Relaxed surfaces of GaSCl (Pbca)

Miller indices refer to the conventional cell with roughly a = 6.3 Å, b = 6.0 Å, c = 17.4 Å. A slab's termination, or an adsorbate's site, needn't be the most stable one. Unless it was free, the lattice is the bulk crystal's, which may come from another functional.

A (001) slab (8 Cl, 8 Ga and 8 S atoms), relaxed in r2SCAN:
24
Lattice="6.0511 0 0 0 6.4112 0 0 0 27.1736" pbc="T T F"
Cl 4.578 0.385 6.949
Cl 1.553 2.821 6.949
S 4.593 3.69 8.716
S 1.567 5.927 8.716
Ga 0.861 3.728 8.751
Ga 3.887 5.889 8.751
Ga 0.859 0.523 10.664
S 4.593 0.485 10.699
S 1.568 2.72 10.699
Ga 3.885 2.683 10.664
Cl 4.593 3.607 12.451
Cl 1.568 6.01 12.451
Cl 4.484 0.401 14.723
Cl 1.458 2.804 14.723
Ga 2.166 3.728 16.51
S 4.483 3.691 16.475
S 1.458 5.926 16.475
Ga 5.192 5.889 16.51
Ga 2.164 0.522 18.423
Ga 5.19 2.683 18.423
S 4.484 0.485 18.457
S 1.458 2.721 18.457
Cl 4.498 3.591 20.224
Cl 1.473 6.026 20.224
